Relaxed structures from a DFT study of the reaction Bi (adatom) + Sb (top layer) → Bi (top layer) + Sb (adatom) (an adatom's exchange into the top layer) on clean GaSb(110)

They can include metastable forms and reference structures, such as a clean host or a free molecule. Learned potentials proposed many of the starting structures, and made any amorphous part.

A slab (BiGa30H12Sb30, net moment 1 μB), relaxed in r2SCAN+rVV10 with the first 24 atoms held:
73
Lattice="12.9505 0 0 0 12.2098 0 0 0 25" pbc="T T F"
H 2.158 3.586 6
H 6.475 3.586 6
H 10.792 3.586 6
H 2.158 9.691 6
H 6.475 9.691 6
H 10.792 9.691 6
H 0 0.906 6.123
H 4.317 0.906 6.123
H 8.634 0.906 6.123
H 0 7.011 6.123
H 4.317 7.011 6.123
H 8.634 7.011 6.123
Ga 0 0 7.404
Ga 4.317 0 7.404
Ga 8.634 0 7.404
Sb 2.158 4.579 7.404
Sb 6.475 4.579 7.404
Sb 10.792 4.579 7.404
Ga 0 6.105 7.404
Ga 4.317 6.105 7.404
Ga 8.634 6.105 7.404
Sb 2.158 10.684 7.404
Sb 6.475 10.684 7.404
Sb 10.792 10.684 7.404
Ga 2.155 2.969 9.52
Ga 6.474 2.959 9.492
Ga 10.797 2.98 9.529
Ga 2.144 9.075 9.52
Ga 6.484 9.075 9.519
Ga 10.797 9.085 9.523
Sb 4.314 1.44 9.563
Sb 8.64 1.441 9.587
Sb 12.944 1.437 9.587
Sb 12.945 7.548 9.579
Sb 4.314 7.567 9.566
Sb 8.645 7.558 9.574
Sb 6.482 4.528 11.629
Ga 4.303 12.062 11.645
Sb 2.162 4.495 11.703
Sb 10.816 4.5 11.723
Ga 4.305 6.046 11.705
Ga 8.654 6.024 11.708
Ga 0.025 6.053 11.743
Sb 10.782 10.544 11.742
Sb 2.136 10.563 11.716
Sb 6.48 10.555 11.718
Ga 8.636 12.094 11.712
Ga 12.936 12.102 11.721
Sb 4.311 1.381 13.746
Ga 6.43 2.905 13.691
Sb 4.293 7.639 13.848
Sb 8.635 1.438 13.857
Sb 0.017 1.454 13.862
Ga 2.203 2.964 13.876
Ga 10.794 2.97 13.904
Sb 8.579 7.516 13.907
Sb 0.049 7.607 13.913
Ga 10.779 9.058 13.988
Ga 6.471 9.169 14.018
Ga 2.183 9.265 14.064
Ga 12.932 5.546 15.526
Ga 4.121 5.631 15.483
Ga 8.699 5.483 15.585
Ga 0.095 11.69 15.595
Ga 8.671 11.654 15.573
Ga 4.509 0.072 16.004
Sb 6.311 4.256 15.994
Sb 2.121 4.187 16.282
Sb 10.823 4.174 16.316
Sb 10.857 10.393 16.296
Sb 6.471 10.467 16.318
Sb 2.353 10.627 16.373
Bi 5.144 2.154 17.776

A slab (BiGa30H12Sb30, net moment 1 μB), relaxed in r2SCAN+rVV10 with the first 24 atoms held:
73
Lattice="12.9505 0 0 0 12.2098 0 0 0 25" pbc="T T F"
H 2.158 3.586 6
H 6.475 3.586 6
H 10.792 3.586 6
H 2.158 9.691 6
H 6.475 9.691 6
H 10.792 9.691 6
H 0 0.906 6.123
H 4.317 0.906 6.123
H 8.634 0.906 6.123
H 0 7.011 6.123
H 4.317 7.011 6.123
H 8.634 7.011 6.123
Ga 0 0 7.404
Ga 4.317 0 7.404
Ga 8.634 0 7.404
Sb 2.158 4.579 7.404
Sb 6.475 4.579 7.404
Sb 10.792 4.579 7.404
Ga 0 6.105 7.404
Ga 4.317 6.105 7.404
Ga 8.634 6.105 7.404
Sb 2.158 10.684 7.404
Sb 6.475 10.684 7.404
Sb 10.792 10.684 7.404
Ga 2.147 2.974 9.527
Ga 6.475 2.958 9.505
Ga 10.803 2.974 9.527
Ga 2.147 9.082 9.524
Ga 6.475 9.072 9.501
Ga 10.804 9.083 9.525
Sb 0 1.436 9.586
Sb 4.305 1.452 9.573
Sb 8.645 1.452 9.574
Sb 0 7.535 9.591
Sb 4.309 7.557 9.565
Sb 8.642 7.557 9.565
Sb 6.475 10.633 11.649
Sb 2.156 4.443 11.742
Sb 10.794 4.443 11.743
Sb 6.475 4.482 11.67
Ga 0 5.985 11.724
Ga 4.294 5.986 11.663
Ga 8.656 5.986 11.663
Sb 2.144 10.588 11.723
Sb 10.807 10.589 11.724
Ga 4.293 12.132 11.709
Ga 8.657 12.132 11.709
Ga 0.001 12.159 11.763
Sb 4.329 7.503 13.793
Sb 8.622 7.504 13.792
Ga 6.475 9.046 13.75
Sb 0.001 1.52 13.932
Sb 4.318 1.455 13.887
Sb 8.634 1.455 13.889
Ga 6.476 3.021 13.883
Sb 0 7.539 13.866
Ga 2.18 9.053 13.907
Ga 10.771 9.054 13.907
Ga 2.185 3.073 14.064
Ga 10.768 3.071 14.062
Ga 4.231 11.619 15.536
Ga 8.72 11.618 15.537
Ga 0 11.656 15.526
Ga -0.001 5.601 15.641
Ga 4.434 5.824 15.824
Ga 8.517 5.827 15.825
Sb 6.475 10.308 16.124
Sb 6.476 4.149 16.282
Sb 2.123 10.296 16.291
Sb 10.828 10.296 16.291
Sb 2.23 4.412 16.391
Sb 10.72 4.409 16.388
Bi 6.475 7.363 17.26

A slab (BiGa30H12Sb30, net moment 1 μB), relaxed in r2SCAN+rVV10 with the first 24 atoms held:
73
Lattice="12.9505 0 0 0 12.2098 0 0 0 25" pbc="T T F"
H 2.158 3.586 6
H 6.475 3.586 6
H 10.792 3.586 6
H 2.158 9.691 6
H 6.475 9.691 6
H 10.792 9.691 6
H 0 0.906 6.123
H 4.317 0.906 6.123
H 8.634 0.906 6.123
H 0 7.011 6.123
H 4.317 7.011 6.123
H 8.634 7.011 6.123
Ga 0 0 7.404
Ga 4.317 0 7.404
Ga 8.634 0 7.404
Sb 2.158 4.579 7.404
Sb 6.475 4.579 7.404
Sb 10.792 4.579 7.404
Ga 0 6.105 7.404
Ga 4.317 6.105 7.404
Ga 8.634 6.105 7.404
Sb 2.158 10.684 7.404
Sb 6.475 10.684 7.404
Sb 10.792 10.684 7.404
Ga 2.16 2.958 9.506
Ga 6.486 2.974 9.528
Ga 10.782 2.971 9.526
Ga 2.16 9.072 9.501
Ga 6.485 9.082 9.524
Ga 10.781 9.081 9.523
Sb 8.633 1.438 9.584
Sb 4.329 1.451 9.574
Sb 12.942 1.451 9.574
Sb 8.633 7.536 9.589
Sb 4.325 7.555 9.566
Sb 12.944 7.558 9.564
Sb 2.159 10.631 11.649
Sb 6.478 4.445 11.742
Sb 10.792 4.442 11.74
Sb 2.159 4.484 11.671
Ga 4.339 5.987 11.666
Ga 8.637 5.982 11.719
Ga 12.927 5.987 11.66
Sb 6.491 10.589 11.722
Sb 10.779 10.588 11.723
Ga 4.34 12.129 11.709
Ga 12.928 12.13 11.71
Ga 8.636 12.159 11.758
Sb 0.011 7.504 13.789
Sb 4.303 7.506 13.794
Ga 2.155 9.047 13.752
Sb 0.002 1.456 13.886
Sb 4.315 1.455 13.884
Sb 8.636 1.519 13.927
Ga 2.159 3.023 13.882
Sb 8.634 7.54 13.861
Ga 6.455 9.054 13.905
Ga 10.811 9.052 13.906
Ga 6.451 3.068 14.058
Ga 10.816 3.07 14.059
Ga 4.405 11.621 15.534
Ga 12.869 11.623 15.537
Ga 8.634 11.654 15.522
Ga 8.64 5.598 15.63
Ga 0.115 5.828 15.823
Ga 4.206 5.819 15.818
Sb 2.161 10.312 16.125
Sb 2.158 4.151 16.277
Sb 6.512 10.294 16.288
Sb 10.758 10.3 16.287
Sb 6.41 4.408 16.38
Sb 10.866 4.406 16.385
Bi 2.157 7.358 17.25

A slab (BiGa30H12Sb30, net moment 1 μB), relaxed in r2SCAN+rVV10 with the first 24 atoms held:
73
Lattice="12.9505 0 0 0 12.2098 0 0 0 25" pbc="T T F"
H 2.158 3.586 6
H 6.475 3.586 6
H 10.792 3.586 6
H 2.158 9.691 6
H 6.475 9.691 6
H 10.792 9.691 6
H 0 0.906 6.123
H 4.317 0.906 6.123
H 8.634 0.906 6.123
H 0 7.011 6.123
H 4.317 7.011 6.123
H 8.634 7.011 6.123
Ga 0 0 7.404
Ga 4.317 0 7.404
Ga 8.634 0 7.404
Sb 2.158 4.579 7.404
Sb 6.475 4.579 7.404
Sb 10.792 4.579 7.404
Ga 0 6.105 7.404
Ga 4.317 6.105 7.404
Ga 8.634 6.105 7.404
Sb 2.158 10.684 7.404
Sb 6.475 10.684 7.404
Sb 10.792 10.684 7.404
Ga 2.159 2.949 9.494
Ga 6.485 2.971 9.527
Ga 10.782 2.971 9.527
Ga 2.159 9.08 9.518
Ga 6.486 9.085 9.522
Ga 10.78 9.084 9.522
Sb 4.327 1.443 9.577
Sb 8.633 1.431 9.588
Sb 12.941 1.443 9.577
Sb 8.633 7.542 9.585
Sb 4.325 7.564 9.563
Sb 12.942 7.565 9.562
Sb 2.158 4.523 11.622
Sb 6.481 4.461 11.731
Sb 10.786 4.462 11.73
Ga 4.348 6.011 11.672
Ga 8.633 6.002 11.721
Ga 12.919 6.011 11.668
Sb 2.159 10.599 11.701
Sb 6.485 10.569 11.732
Sb 10.782 10.569 11.73
Ga 4.335 12.113 11.71
Ga 12.933 12.112 11.707
Ga 8.634 12.133 11.752
Ga 2.153 3.006 13.762
Sb 0.022 7.498 13.825
Sb 4.295 7.5 13.829
Sb 4.323 1.471 13.858
Sb 8.633 1.505 13.903
Sb 12.938 1.467 13.855
Sb 8.635 7.538 13.878
Ga 2.157 9.067 13.873
Ga 6.453 9.054 13.941
Ga 10.816 9.055 13.938
Ga 6.462 3.057 14.018
Ga 10.804 3.058 14.017
Ga 4.353 11.667 15.54
Ga 8.634 11.659 15.517
Ga 12.913 11.665 15.541
Ga 8.641 5.582 15.634
Ga 0.074 5.736 15.798
Ga 4.25 5.722 15.788
Sb 2.171 4 16.247
Sb 6.491 10.355 16.28
Sb 10.776 10.353 16.28
Sb 6.434 4.333 16.379
Sb 10.848 4.332 16.378
Bi 2.158 10.291 16.354
Sb 2.153 6.8 17.251
